Relaxed point defects in Sn2Te5 (C2/m)

Each is one defect in a periodic cell, named by the atoms that it adds and removes. Nearby atoms may have rearranged, and its site needn't be the most stable one. Unless it was free, the lattice is the bulk crystal's, which may come from another functional.

One interstitial P atom (PSn14Te35, charge -2, atomic moments summing to 0.6 μB), relaxed in r2SCAN+rVV10:
50
Lattice="-5.4513 0 7.9903 8.9663 0 7.8217 -7.2088 15.0082 0.0843" pbc="T T T"
Te -0.035 0.004 0.063
Sn -0.156 6.614 2.742
Sn -0.16 2.296 2.861
Sn -7.418 12.745 2.887
P -3.381 5.408 3.225
Te -3.904 12.9 3.328
Te -5.004 8.735 3.371
Te -1.527 8.575 4.34
Te -1.366 4.506 4.485
Te -1.26 12.904 4.513
Te -1.219 0.025 4.564
Sn 2.177 0.129 4.863
Sn 1.962 4.122 4.998
Sn -5.048 6.272 5.042
Sn -5.347 11.029 5.175
Sn 1.75 8.647 5.368
Te 3.943 0.1 7.12
Te 3.882 4.219 7.115
Te -3.251 10.854 7.18
Te -3.197 2.142 7.259
Te -3.196 6.555 7.26
Te 3.962 8.692 7.294
Te -10.546 12.845 7.514
Te 1.857 2.14 7.836
Te -5.149 4.306 7.919
Te -5.244 8.686 7.869
Te 1.883 6.403 7.971
Te -5.318 12.972 7.969
Te 1.957 10.655 8.104
Te -7.315 6.467 8.272
Te 7.042 2.277 8.444
Te -7.39 10.802 8.511
Te -0.158 8.526 8.636
Te -0.373 13.081 8.623
Te -0.101 4.315 8.671
Te -7.49 14.962 8.71
Te 4.235 3.373 10.536
Sn 1.684 0.038 10.679
Sn -5.711 10.64 10.8
Sn 1.52 4.797 11.112
Te -2.006 2.279 11.222
Sn 1.054 8.309 11.272
Te -2.573 10.661 11.366
Te -2.652 6.531 11.483
Te -2.183 14.816 11.478
Te 0.673 2.204 12.512
Te 0.187 10.821 12.505
Sn 3.781 1.909 13.042
Sn -3.478 12.823 13.211
Te 0.061 6.513 13.536

One interstitial N atom (NSn14Te35, charge -3), loosely relaxed in r2SCAN+rVV10:
50
Lattice="-5.4513 0 7.9903 8.9663 0 7.8217 -7.2088 15.0082 0.0843" pbc="T T T"
Te -2.221 6.51 0.911
Sn -0.105 1.746 2.764
Sn -7.706 12.622 2.924
Te -4.515 8.868 3.205
Te -4.327 12.927 3.236
Sn -0.489 6.821 3.289
Te -3.505 4.216 3.503
Te -1.615 12.863 4.33
Te -0.3 4.115 4.618
Te -8.835 14.912 4.62
Sn 2.55 4.338 4.685
Sn 1.943 0.138 4.932
N -1.871 7.157 4.867
Sn -3.944 6.606 4.98
Sn -5.535 10.918 5.154
Te -1.398 8.884 5.784
Te 3.809 8.651 7.102
Te 3.883 4.198 7.159
Te -10.782 12.837 7.181
Te -3.399 14.986 7.165
Te -3.555 10.755 7.257
Te -3.552 2.214 7.396
Te 1.592 2.168 7.823
Te 1.913 6.386 7.794
Te -3.631 6.476 7.833
Te 1.544 14.956 7.809
Te 1.735 10.642 7.866
Te -5.448 12.887 7.878
Te -5.812 8.644 7.973
Te -5.67 4.389 8.118
Te -7.692 10.926 8.348
Te -0.499 0.19 8.476
Te -0.237 8.403 8.493
Te -0.464 12.836 8.471
Te 6.789 2.056 8.589
Te -0.224 4.372 8.653
Sn 1.988 4.166 10.591
Sn -5.74 14.857 10.589
Sn -6.418 10.22 10.918
Sn 1.511 8.33 10.957
Te -2.046 2.072 11.14
Te -3.458 10.667 11.065
Te 4.679 -0.001 11.211
Te -1.837 6.486 11.258
Te 0.053 10.472 12.241
Te 0.607 2.13 12.333
Te 1.85 6.146 12.823
Sn -3.538 8.261 12.841
Sn 3.821 2.357 12.891
Sn -3.861 12.865 12.983

One interstitial N atom (NSn14Te35, charge -1), loosely relaxed in r2SCAN+rVV10:
50
Lattice="-5.4513 0 7.9903 8.9663 0 7.8217 -7.2088 15.0082 0.0843" pbc="T T T"
Sn -0.053 2.375 2.63
Sn -0.057 6.229 2.642
Sn -7.422 12.934 2.875
Te -4.009 8.539 3.35
Te -4.032 12.862 3.422
N -0.129 4.298 3.635
Te -3.662 4.289 3.664
Te -1.325 0.179 4.412
Te -1.336 8.404 4.415
Te -1.365 12.823 4.523
Sn 1.838 4.292 5.048
Sn -5.186 6.43 5.075
Sn -5.21 10.685 5.077
Sn -5.262 14.981 5.119
Te -1.417 4.28 5.351
Te 3.81 0.009 7.187
Te 3.815 8.561 7.191
Te -3.355 2.03 7.279
Te -3.355 6.551 7.279
Te -3.393 10.714 7.261
Te -10.601 12.869 7.355
Te 3.895 4.29 7.525
Te -5.353 4.293 7.824
Te -5.467 8.595 7.939
Te 1.714 10.69 7.885
Te 1.834 2.205 7.964
Te 1.834 6.369 7.97
Te -5.5 12.889 7.962
Te 6.944 2.207 8.373
Te -7.473 6.372 8.549
Te -0.328 8.583 8.568
Te -7.559 10.753 8.641
Te -0.347 12.83 8.569
Te -0.242 4.285 8.742
Te -7.532 15.002 8.653
Sn 1.494 0.065 10.768
Sn 1.487 8.506 10.771
Sn -5.667 10.651 10.772
Sn 1.559 4.284 10.965
Te 4.967 0.038 11.171
Te -2.427 2.138 11.265
Te -2.428 6.443 11.27
Te -2.278 10.724 11.332
Te 0.388 10.759 12.432
Te 0.222 2.135 12.509
Te 0.224 6.434 12.513
Sn 3.784 2.146 12.896
Sn -3.505 8.61 13.034
Sn -3.447 12.91 12.987
Te -3.711 14.991 15.853

One interstitial N atom (NSn14Te35, charge +1), loosely relaxed in r2SCAN+rVV10:
50
Lattice="-5.4513 0 7.9903 8.9663 0 7.8217 -7.2088 15.0082 0.0843" pbc="T T T"
Sn -0.16 2.054 2.846
Sn -0.137 6.514 2.821
Sn -7.407 12.867 2.872
Te -4.064 8.557 3.39
Te -3.993 12.813 3.386
Te -4.054 4.294 3.594
Te -1.413 8.581 4.517
Te -1.341 12.893 4.504
Te -8.645 14.977 4.589
Te -0.579 4.288 4.723
Sn 2.381 4.293 5.091
Sn -5.211 10.714 5.083
Sn -5.254 14.884 5.078
Sn -5.264 6.466 5.155
Te 3.812 0.016 7.158
Te 3.845 8.508 7.162
Te -3.356 2.095 7.305
Te -3.368 6.459 7.27
Te -3.408 10.701 7.293
Te -10.606 12.868 7.36
Te 1.692 2.046 7.812
Te 1.762 6.461 7.884
Te 1.728 10.723 7.853
Te -5.391 4.286 7.989
Te -5.446 8.569 7.985
Te -5.503 12.833 7.957
Te -12.639 15.003 8.064
Te 3.689 4.202 8.203
Te 6.934 2.178 8.535
Te -0.367 4.268 8.477
Te -0.374 8.627 8.474
Te -0.31 12.809 8.537
Te -7.528 10.718 8.648
Te -7.62 14.905 8.565
Te -7.494 6.375 8.703
N 3.231 3.947 10.226
Sn 1.494 0.028 10.626
Sn 1.525 8.552 10.616
Sn 1.175 4.257 10.757
Sn -5.648 10.711 10.802
Te 4.879 0.038 11.201
Te -2.505 2.048 11.182
Te -2.453 6.505 11.162
Te -2.216 10.743 11.294
Te 0.24 2.158 12.423
Te 0.272 6.407 12.395
Te 0.439 10.681 12.412
Sn 3.714 2.142 13.011
Sn -3.463 8.665 12.983
Sn -3.446 12.863 12.971

One interstitial N atom (NSn14Te35, charge -2, atomic moments summing to 0.6 μB), loosely relaxed in r2SCAN+rVV10:
50
Lattice="-5.4513 0 7.9903 8.9663 0 7.8217 -7.2088 15.0082 0.0843" pbc="T T T"
Sn -0.182 2.432 2.677
Sn -0.147 6.065 2.708
Sn -7.482 12.983 2.839
N -1.057 4.245 3.366
Te -4.067 8.541 3.351
Te -4.149 12.85 3.416
Te -3.748 4.317 3.568
Te -1.404 0.178 4.404
Te -1.397 8.373 4.422
Te -1.482 12.792 4.511
Sn -5.218 6.33 4.988
Sn 2.013 4.341 5.081
Sn -5.271 10.642 5.114
Sn -5.337 14.989 5.143
Te -1.026 4.231 5.479
Te 3.763 0 7.189
Te -3.382 2.09 7.196
Te -3.411 6.517 7.231
Te 3.789 8.578 7.175
Te -3.398 10.733 7.248
Te 3.82 4.273 7.32
Te -10.58 12.861 7.298
Te -5.442 4.295 7.799
Te 1.709 10.752 7.845
Te -5.402 0.03 7.897
Te -5.451 8.55 7.935
Te 1.728 2.132 7.972
Te 1.758 6.436 7.958
Te -5.522 12.839 7.958
Te 6.942 2.125 8.309
Te -7.481 6.432 8.542
Te -0.329 8.581 8.549
Te -0.373 12.83 8.528
Te -7.598 10.743 8.636
Te -0.315 4.299 8.717
Te -7.561 15.006 8.661
Sn 1.524 8.63 10.727
Sn 1.612 4.245 10.841
Sn -5.739 10.596 10.781
Sn -5.748 15.003 10.876
Te 4.892 0.05 11.143
Te -2.487 2.097 11.293
Te -2.328 6.501 11.301
Te -2.357 10.746 11.31
Te 0.313 10.794 12.398
Te 0.276 2.124 12.455
Te 0.429 6.485 12.45
Sn 3.747 2.27 12.794
Sn -3.528 8.583 13.007
Sn -3.507 12.95 12.995

One interstitial N atom (NSn14Te35, atomic moments summing to 0.7 μB), loosely relaxed in r2SCAN+rVV10:
50
Lattice="-5.4513 0 7.9903 8.9663 0 7.8217 -7.2088 15.0082 0.0843" pbc="T T T"
Sn -0.081 2.339 2.664
Sn -0.078 6.239 2.668
Sn -7.427 12.915 2.875
Te -4.013 8.513 3.347
Te -4.04 12.865 3.4
Te -3.807 4.292 3.616
N -0.18 4.288 3.628
Te -1.322 0.155 4.455
Te -1.323 8.421 4.451
Te -1.361 12.834 4.527
Sn -5.187 10.686 5.048
Sn 1.834 4.293 5.096
Sn -5.207 6.457 5.127
Sn -5.249 14.981 5.13
Te -1.546 4.293 5.248
Te 3.817 0.004 7.205
Te 3.824 8.572 7.214
Te -3.322 2.05 7.288
Te -3.322 6.53 7.297
Te -3.387 10.722 7.251
Te -10.59 12.859 7.335
Te 3.888 4.288 7.497
Te -5.324 4.288 7.845
Te 1.73 10.694 7.881
Te 1.824 2.2 7.959
Te 1.828 6.377 7.961
Te -5.45 8.615 7.964
Te -5.485 12.89 7.962
Te 6.966 2.205 8.389
Te -0.333 12.863 8.545
Te -7.452 6.365 8.566
Te -0.329 8.594 8.553
Te -7.546 10.719 8.629
Te -7.539 14.993 8.643
Te -0.255 4.29 8.718
Sn 1.494 0.063 10.744
Sn 1.499 8.514 10.738
Sn -5.671 10.67 10.782
Sn 1.554 4.288 10.926
Te 4.957 0.063 11.169
Te -2.418 2.143 11.292
Te -2.413 6.439 11.294
Te -2.279 10.723 11.307
Te 0.403 10.75 12.433
Te 0.261 2.134 12.508
Te 0.269 6.447 12.506
Sn 3.759 2.124 12.94
Sn -3.484 8.609 13.041
Sn -3.429 12.902 12.958
Te -3.685 14.973 15.868

One interstitial Cu atom (CuSn14Te35, charge +3), loosely relaxed in r2SCAN+rVV10:
50
Lattice="-5.4513 0 7.9903 8.9663 0 7.8217 -7.2088 15.0082 0.0843" pbc="T T T"
Cu -2.01 4.294 2.39
Sn -0.108 1.944 2.799
Sn -0.119 6.625 2.798
Sn -7.451 12.831 3.007
Te -4.05 8.588 3.404
Te -4.063 12.863 3.423
Te -1.41 0.001 4.599
Te -1.418 8.575 4.588
Te -1.44 12.871 4.59
Te -0.669 4.288 4.713
Sn 2.295 4.287 4.775
Sn 2.009 0 5.041
Sn -5.252 6.505 5.099
Sn -5.254 10.74 5.119
Te 3.828 0.003 7.23
Te -3.398 2.178 7.249
Te 3.765 4.292 7.154
Te -3.395 6.394 7.241
Te 3.825 8.576 7.232
Te -3.416 10.687 7.325
Te -10.624 12.892 7.43
Te 1.759 2.108 7.887
Te 1.749 6.473 7.898
Te 1.718 10.71 7.906
Te -5.462 4.287 7.966
Te -5.393 8.637 7.99
Te -5.491 12.876 7.977
Te -12.607 14.945 8.091
Te 6.813 2.214 8.594
Te -0.316 4.288 8.558
Te -0.331 8.582 8.577
Te -0.29 12.866 8.614
Te -7.496 10.719 8.68
Te -7.531 15.004 8.663
Te -7.606 6.36 8.752
Sn 1.548 8.684 10.723
Sn 1.33 4.286 10.827
Sn -5.641 14.886 10.797
Sn -5.694 10.742 10.896
Te 4.341 4.29 11.036
Te -2.19 2.098 11.204
Te -2.218 6.489 11.206
Te -2.325 10.727 11.337
Te -2.285 14.992 11.319
Te 0.554 2.091 12.55
Te 0.512 6.473 12.545
Te 0.3 10.707 12.501
Sn 3.73 2.079 12.913
Sn -3.46 8.589 13.045
Sn -3.497 12.852 13.047

One interstitial Cu atom (CuSn14Te35, charge -1), relaxed in r2SCAN+rVV10:
50
Lattice="-5.4513 0 7.9903 8.9663 0 7.8217 -7.2088 15.0082 0.0843" pbc="T T T"
Sn -0.193 2.056 2.864
Sn -0.085 6.402 2.92
Sn -7.472 12.879 2.917
Te -3.904 4.294 3.32
Te -3.979 8.574 3.422
Te -4.107 12.832 3.456
Te -1.416 12.865 4.508
Te -1.32 8.563 4.569
Te -8.687 14.996 4.643
Te -1.031 4.21 4.676
Sn -5.154 6.383 5.045
Sn -5.224 10.677 5.14
Sn -5.339 14.88 5.246
Sn 2.092 4.199 5.392
Te -3.369 2.095 7.211
Te 4.264 4.863 7.22
Te -3.29 6.357 7.213
Te 3.736 0.027 7.305
Te 3.746 8.701 7.3
Te -3.337 10.753 7.261
Te -10.648 12.829 7.37
Te 1.718 6.501 7.933
Te 1.638 10.763 7.877
Te 1.761 2.163 7.968
Te -5.329 4.264 7.985
Te -5.285 8.55 7.986
Te -5.616 12.806 8.013
Te 6.941 2.178 8.496
Te -0.37 4.298 8.585
Te -0.387 8.554 8.604
Te -7.497 10.503 8.63
Te -0.386 12.959 8.603
Te -7.374 6.431 8.728
Te -7.818 14.578 8.711
Cu 3.365 3.702 9.279
Sn 1.409 0.047 10.586
Sn 1.583 8.62 10.68
Sn 1.336 4.244 10.831
Sn -5.656 10.723 10.807
Te 4.844 0.012 11.195
Te -2.297 10.712 11.331
Te -2.505 2.071 11.409
Te -2.325 6.392 11.436
Te 0.41 6.528 12.437
Te 0.233 2.093 12.464
Te 0.387 10.707 12.451
Sn 3.746 2.251 12.84
Sn -3.52 12.876 12.998
Sn -3.471 8.593 13.054
Te 3.499 0.03 15.764

One interstitial Cu atom (CuSn14Te35, charge -3), relaxed in r2SCAN+rVV10:
50
Lattice="-5.4513 0 7.9903 8.9663 0 7.8217 -7.2088 15.0082 0.0843" pbc="T T T"
Te 2.071 1.651 3.016
Te -3.8 12.796 2.976
Sn -7.648 12.977 3.222
Sn -0.68 2.067 3.346
Te -4.154 4.525 3.305
Te -4.012 8.764 3.321
Te -1.357 8.595 4.551
Te -0.765 4.466 4.779
Te -1.76 0.006 4.883
Sn -5.247 14.372 4.937
Sn -4.875 6.611 5.043
Sn -5.029 11.015 4.966
Sn 2.336 3.783 5.194
Te 3.962 0.03 6.854
Te -3.105 10.797 7.106
Te -3.397 2.129 7.18
Te 3.72 8.598 7.18
Te -10.879 12.714 7.278
Te -3.298 6.484 7.431
Te 4.26 4.475 7.568
Te 1.193 2.057 7.771
Te 2.023 6.307 7.964
Te -5.811 8.672 7.967
Te 1.48 10.688 7.954
Te -5.153 4.335 8.104
Te -4.659 12.828 8.203
Te -0.46 4.225 8.557
Te 7.066 2.189 8.658
Te -7.552 6.507 8.733
Te -0.324 8.335 8.694
Te -7.666 10.708 8.687
Te -0.394 12.931 8.691
Te -7.526 14.874 9.064
Cu 3.205 3.004 9.347
Te 3.786 0.874 10.7
Sn -5.425 6.489 10.736
Sn 1.64 8.823 10.698
Sn -5.624 10.655 10.696
Sn 1.289 4.081 10.945
Te -2.665 10.215 11.156
Sn 1.115 0.165 11.34
Te -2.013 5.902 11.536
Sn -2.749 13.011 12.283
Te 0.132 10.649 12.451
Te 1.198 6.499 12.632
Te -5.736 12.746 12.794
Te -0.053 2.155 12.98
Sn 3.509 2.705 13.037
Sn -3.494 8.007 12.976
Te -3.754 14.974 15.821

One interstitial Cu atom (CuSn14Te35, charge -2, atomic moments summing to 0.7 μB), relaxed in r2SCAN+rVV10:
50
Lattice="-5.4513 0 7.9903 8.9663 0 7.8217 -7.2088 15.0082 0.0843" pbc="T T T"
Sn -0.194 2.076 2.885
Sn -7.494 12.886 2.909
Sn -0.054 6.364 2.955
Te -3.912 4.253 3.312
Te -3.968 8.559 3.402
Te -4.131 12.808 3.485
Te -1.424 12.859 4.499
Te -1.299 8.546 4.571
Te -8.699 15.003 4.641
Te -0.907 4.199 4.755
Sn -5.146 6.348 5.006
Sn -5.234 10.63 5.151
Sn -5.358 14.878 5.249
Sn 2.167 4.193 5.412
Te -3.39 2.091 7.204
Te 4.371 4.954 7.212
Te -3.303 6.351 7.219
Te 3.731 0.018 7.289
Te 3.749 8.713 7.319
Te -3.333 10.717 7.255
Te -10.657 12.841 7.341
Te 1.759 6.474 7.93
Te 1.63 10.764 7.857
Te 1.779 2.202 7.994
Te -5.354 4.264 7.985
Te -5.285 8.521 8.009
Te -5.62 12.809 8
Te 6.932 2.179 8.511
Te -0.364 4.296 8.582
Te -0.371 8.548 8.578
Te -7.504 10.499 8.635
Te -0.409 12.961 8.601
Te -7.837 14.553 8.697
Te -7.374 6.407 8.777
Cu 3.42 3.74 9.237
Sn 1.384 0.077 10.558
Sn 1.584 8.636 10.678
Sn 1.351 4.251 10.847
Sn -5.667 10.72 10.804
Te 4.826 0.019 11.184
Te -2.344 10.717 11.33
Te -2.516 2.045 11.384
Te -2.351 6.428 11.435
Te 0.426 6.599 12.434
Te 0.347 10.726 12.432
Te 0.19 2.068 12.469
Sn 3.726 2.264 12.823
Sn -3.547 12.895 12.988
Sn -3.487 8.59 13.083
Te 3.483 0.041 15.768

One interstitial Cu atom (CuSn14Te35, atomic moments summing to 0.6 μB), relaxed in r2SCAN+rVV10:
50
Lattice="-5.4513 0 7.9903 8.9663 0 7.8217 -7.2088 15.0082 0.0843" pbc="T T T"
Sn -0.188 2.055 2.842
Sn -0.11 6.419 2.845
Sn -7.467 12.873 2.919
Te -3.915 4.254 3.398
Te -3.964 8.563 3.4
Te -4.079 12.845 3.433
Te -1.313 8.556 4.543
Te -1.411 12.853 4.517
Te -1.025 4.249 4.642
Te -8.676 15 4.63
Sn -5.17 6.402 5.05
Sn -5.21 10.663 5.111
Sn -5.306 14.894 5.203
Sn 2.06 4.227 5.311
Te 4.2 4.711 7.221
Te -3.316 6.387 7.224
Te 3.759 0.031 7.275
Te -3.361 2.082 7.259
Te 3.765 8.645 7.286
Te -3.35 10.734 7.267
Te -10.62 12.833 7.382
Te 1.695 6.513 7.937
Te 1.689 10.765 7.905
Te 1.745 2.173 7.966
Te -5.347 4.256 7.969
Te -5.33 8.553 7.955
Te -5.542 12.828 7.998
Te 6.94 2.164 8.49
Te -0.388 4.29 8.585
Te -0.361 8.56 8.601
Te -7.499 10.593 8.632
Te -0.37 12.913 8.59
Te -7.419 6.407 8.671
Te -7.693 14.757 8.667
Cu 3.343 3.7 9.352
Sn 1.448 0.019 10.67
Sn 1.549 8.611 10.736
Sn -5.652 10.725 10.803
Sn 1.291 4.256 10.855
Te 4.861 -0.002 11.211
Te -2.299 10.716 11.334
Te -2.475 2.102 11.388
Te -2.372 6.402 11.409
Te 0.233 2.091 12.484
Te 0.346 6.501 12.48
Te 0.356 10.722 12.462
Sn 3.743 2.203 12.903
Sn -3.501 12.873 13.018
Sn -3.483 8.609 13.066
Te 3.508 0.006 15.789

One interstitial Cu atom (CuSn14Te35, charge +2, atomic moments summing to 0.7 μB), loosely relaxed in r2SCAN+rVV10:
50
Lattice="-5.4513 0 7.9903 8.9663 0 7.8217 -7.2088 15.0082 0.0843" pbc="T T T"
Cu -1.961 4.292 2.336
Sn -0.098 1.956 2.774
Sn -0.106 6.612 2.77
Sn -7.467 12.839 2.992
Te -4.078 8.584 3.404
Te -4.084 12.872 3.433
Te -1.43 0.012 4.566
Te -1.437 8.563 4.554
Te -1.454 12.867 4.585
Te -0.728 4.287 4.666
Sn 2.268 4.283 4.847
Sn 1.988 0.009 5.067
Sn -5.24 6.469 5.12
Sn -5.265 10.736 5.122
Te 3.815 0.02 7.246
Te 3.776 4.292 7.217
Te 3.81 8.562 7.242
Te -3.369 2.127 7.276
Te -3.369 6.447 7.265
Te -3.405 10.719 7.309
Te -10.618 12.859 7.407
Te 1.711 2.142 7.907
Te 1.704 6.439 7.909
Te 1.72 10.691 7.903
Te -5.397 4.287 7.955
Te -5.387 8.654 7.985
Te -5.482 12.892 7.981
Te -12.598 14.926 8.08
Te 6.859 2.207 8.534
Te -0.386 4.29 8.519
Te -0.341 8.58 8.59
Te -0.302 12.859 8.602
Te -7.56 6.367 8.692
Te -7.511 10.724 8.671
Te -7.54 15.003 8.674
Sn 1.421 4.291 10.726
Sn 1.529 8.655 10.75
Sn -5.666 14.925 10.829
Sn -5.712 10.735 10.882
Te 4.588 4.287 11.142
Te -2.186 2.092 11.258
Te -2.205 6.486 11.262
Te -2.344 10.715 11.343
Te -2.313 15.001 11.316
Te 0.505 2.114 12.53
Te 0.479 6.46 12.526
Te 0.287 10.713 12.496
Sn 3.735 2.112 12.945
Sn -3.509 12.857 13.039
Sn -3.479 8.573 13.061

One interstitial Mg atom (MgSn14Te35, charge +2), relaxed in r2SCAN+rVV10:
50
Lattice="-5.4513 0 7.9903 8.9663 0 7.8217 -7.2088 15.0082 0.0843" pbc="T T T"
Mg -3.164 4.241 1.681
Sn -0.197 2.145 2.748
Sn -0.226 6.381 2.782
Sn -7.276 12.814 2.935
Te 2.812 2.161 3.407
Te -3.89 8.547 3.429
Te -3.952 12.889 3.428
Te -1.619 4.245 4.185
Te -1.251 8.538 4.566
Te -1.344 12.859 4.629
Te -8.433 14.994 4.616
Sn -5.085 10.717 5.076
Sn -5.241 14.891 5.207
Sn 1.667 4.277 5.285
Sn -5.358 6.8 5.339
Te 3.873 0.021 7.247
Te -3.205 2.163 7.198
Te 3.845 4.265 7.244
Te -3.217 6.385 7.226
Te 3.885 8.504 7.207
Te -3.225 10.806 7.273
Te -10.393 12.735 7.295
Te -5.177 4.264 7.93
Te 1.807 10.636 7.949
Te 1.853 2.116 7.991
Te 1.858 6.423 7.958
Te -5.06 8.755 8.013
Te -12.223 14.785 8.038
Te -5.445 12.918 8.084
Te 7.045 2 8.313
Te -7.392 6.512 8.513
Te -0.235 8.594 8.612
Te -0.115 12.872 8.556
Te -0.244 4.272 8.653
Te -7.351 10.676 8.695
Te -7.465 14.974 8.748
Sn 1.564 8.406 10.832
Sn 1.521 0.097 10.916
Sn -5.555 10.758 10.914
Sn 0.926 4.265 11.154
Te -2.092 10.648 11.28
Te -2.097 15.004 11.276
Te 3.729 4.279 11.419
Te -2.656 6.37 11.374
Te 0.517 10.687 12.472
Te 0.071 6.516 12.638
Te 0.065 2.049 12.694
Sn -3.285 12.807 12.901
Sn 3.636 1.725 13.108
Sn -3.453 8.696 13.052

One interstitial Mg atom (MgSn14Te35), relaxed in r2SCAN+rVV10:
50
Lattice="-5.4513 0 7.9903 8.9663 0 7.8217 -7.2088 15.0082 0.0843" pbc="T T T"
Mg -3.139 4.291 1.718
Sn -0.053 2.131 2.636
Sn -7.343 12.805 3.014
Te -3.829 8.57 3.429
Te -4.069 12.916 3.473
Te -1.424 4.286 4.03
Te -1.163 8.514 4.542
Te -1.166 0.062 4.556
Te -1.411 12.84 4.638
Sn -5.116 10.678 5.107
Sn 2.027 0.035 5.187
Sn 1.743 4.299 5.159
Sn -5.308 6.747 5.262
Te -3.209 2.155 7.234
Te -3.222 6.416 7.22
Te 3.818 4.289 7.285
Te 3.91 8.569 7.314
Te -3.214 10.844 7.27
Te -10.414 12.749 7.352
Te -3.295 15.006 7.42
Te -0.398 4.281 7.821
Te -5.223 4.285 7.914
Te 1.72 2.22 7.963
Te 1.716 6.356 7.962
Te -5.082 8.785 7.992
Te 1.834 10.59 7.973
Te -5.382 12.995 8.071
Te -12.282 14.803 8.074
Te 7.028 2.05 8.283
Te -7.391 6.521 8.43
Te -0.131 12.922 8.603
Te -0.264 8.602 8.682
Te -7.353 10.655 8.689
Te -7.468 14.988 8.793
Sn -5.509 6.434 10.611
Sn 0.897 4.27 10.745
Sn 1.532 8.522 10.918
Sn -5.59 10.788 10.917
Sn 1.526 0.05 10.955
Te 5.14 0.012 11.253
Te -2.367 2.162 11.395
Te 3.799 4.292 11.436
Te -2.368 6.411 11.366
Te -2.301 10.674 11.366
Te 0.357 10.74 12.525
Te 0.231 2.062 12.709
Te 0.233 6.512 12.668
Sn -3.353 12.909 13.01
Sn 3.668 1.839 13.094
Sn -3.419 8.547 13.15

One interstitial Mg atom (MgSn14Te35, charge +1, atomic moments summing to 0.6 μB), relaxed in r2SCAN+rVV10:
50
Lattice="-5.4513 0 7.9903 8.9663 0 7.8217 -7.2088 15.0082 0.0843" pbc="T T T"
Mg -3.093 4.287 1.686
Sn -0.107 2.155 2.694
Sn -0.112 6.42 2.689
Sn -7.327 12.799 2.993
Te -3.841 8.573 3.412
Te -4.02 12.91 3.444
Te -1.463 4.288 4.148
Te -1.187 8.539 4.549
Te -1.183 0.036 4.551
Te -1.385 12.864 4.621
Sn -5.106 10.694 5.077
Sn 1.776 4.296 5.195
Sn -5.205 14.985 5.225
Sn -5.324 6.784 5.267
Te -3.211 2.16 7.203
Te -3.222 6.415 7.2
Te -3.214 10.84 7.249
Te 3.881 0.038 7.299
Te 3.837 4.286 7.297
Te 3.881 8.534 7.277
Te -10.416 12.747 7.33
Te -5.181 4.286 7.915
Te 1.781 2.169 7.967
Te 1.78 6.408 7.956
Te -5.064 8.779 7.988
Te 1.804 10.63 7.954
Te -5.411 12.952 8.05
Te -12.262 14.809 8.063
Te 7.04 2.027 8.304
Te -0.377 4.29 8.294
Te -7.381 6.541 8.463
Te -0.263 8.605 8.644
Te -0.127 12.909 8.585
Te -7.348 10.669 8.676
Te -7.467 14.977 8.75
Sn 1.534 0.066 10.901
Sn 0.989 4.278 10.871
Sn 1.537 8.499 10.872
Sn -5.576 10.79 10.906
Te 5.13 0.014 11.233
Te -2.25 10.675 11.333
Te -2.469 2.168 11.373
Te 3.859 4.296 11.421
Te -2.468 6.403 11.358
Te 0.385 10.714 12.506
Te 0.177 2.082 12.641
Te 0.178 6.492 12.619
Sn -3.339 12.892 12.973
Sn 3.65 1.806 13.09
Sn -3.443 8.605 13.108

One interstitial S atom (SSn14Te35, charge -2), loosely relaxed in r2SCAN+rVV10:
50
Lattice="-5.4513 0 7.9903 8.9663 0 7.8217 -7.2088 15.0082 0.0843" pbc="T T T"
Te -0.017 0.026 0.028
Sn -0.163 2.093 2.879
Sn -7.495 12.83 2.875
Te -4.109 8.514 3.333
Te -3.938 12.794 3.294
Te -3.708 4.271 3.392
Te -1.427 8.559 4.409
Te -1.099 4.436 4.512
Te -1.356 12.881 4.5
Te -8.583 14.993 4.684
Sn 2 4.258 4.947
Sn -5.214 6.27 4.992
Sn -5.213 10.719 5.026
Sn -5.206 14.959 4.965
Te 3.812 0.065 7.101
Te 3.777 4.258 7.126
Te -3.299 6.455 7.162
Te 3.793 8.629 7.229
Te -3.312 10.748 7.168
Te -3.283 2.104 7.376
Te 1.523 2.118 7.403
Te -10.622 12.79 7.513
Te -5.361 8.608 7.845
Te 1.715 6.3 7.887
Te -5.348 12.912 7.902
Te -5.202 4.242 7.976
Te 1.741 10.57 8.074
Te 6.983 2.223 8.513
Te -0.319 4.229 8.494
Te -7.438 6.437 8.507
Te -0.203 0.009 8.587
Te -7.447 10.7 8.574
Te -0.432 13.045 8.615
Te -0.319 8.496 8.759
S 3.021 2.576 10.141
Sn -5.557 6.537 10.635
Sn 1.728 0.318 10.747
Sn 1.457 4.415 10.847
Sn -5.692 10.775 10.798
Sn 1.357 8.485 11.093
Te -2.203 2.15 11.28
Te -2.352 6.585 11.443
Te -2.48 10.768 11.393
Te -2.332 14.9 11.478
Te 0.208 10.823 12.484
Te 0.319 2.198 12.622
Sn 3.808 2.268 12.821
Te 0.034 6.659 13.021
Sn -3.631 8.678 13.169
Sn -3.563 12.908 13.241

One interstitial S atom (SSn14Te35), relaxed in r2SCAN+rVV10:
50
Lattice="-5.4513 0 7.9903 8.9663 0 7.8217 -7.2088 15.0082 0.0843" pbc="T T T"
Sn -0.562 2.245 3.015
Sn -0.253 6.386 2.994
Sn -7.401 12.944 3.018
Te -4.05 8.586 3.511
Te -3.9 12.877 3.472
Te -4.228 4.504 3.615
Te -1.387 8.6 4.603
Te -1.256 12.886 4.614
Te -1.589 4.412 4.787
Te -8.685 14.962 4.812
Sn 1.972 4.303 4.997
Sn -5.207 15.006 5.066
Sn -5.161 10.789 5.17
Sn -5.294 6.579 5.41
Te 3.854 0.045 7.165
Te -3.367 2.172 7.201
Te 3.848 4.276 7.158
Te 3.887 8.614 7.278
Te -3.333 10.703 7.37
Te 6.945 2.132 7.465
Te -3.32 6.541 7.502
Te -10.495 12.786 7.573
Te 1.796 2.156 7.877
Te -5.397 4.331 7.896
Te 1.823 6.457 7.88
Te 1.808 10.717 8.04
Te -5.379 12.879 7.973
Te -12.597 15.001 8.004
Te -5.432 8.621 8.151
Te -0.285 4.332 8.506
Te -0.26 8.55 8.634
Te -7.491 14.987 8.6
Te -7.471 10.793 8.731
Te -0.261 12.905 8.651
Te -7.483 6.43 8.757
S 6.165 2.26 9.718
Sn 1.538 4.355 10.678
Sn -5.627 14.99 10.746
Sn 1.589 8.611 10.805
Sn -5.6 10.693 10.888
Te -2.414 2.163 11.165
Te -2.231 6.456 11.371
Te -2.254 10.741 11.407
Te -2.353 14.853 11.479
Te 0.23 2.156 12.17
Te 0.413 6.45 12.504
Te 0.411 10.756 12.487
Sn 3.711 2.129 12.897
Sn -3.419 8.579 13.089
Sn -3.455 12.79 13.263
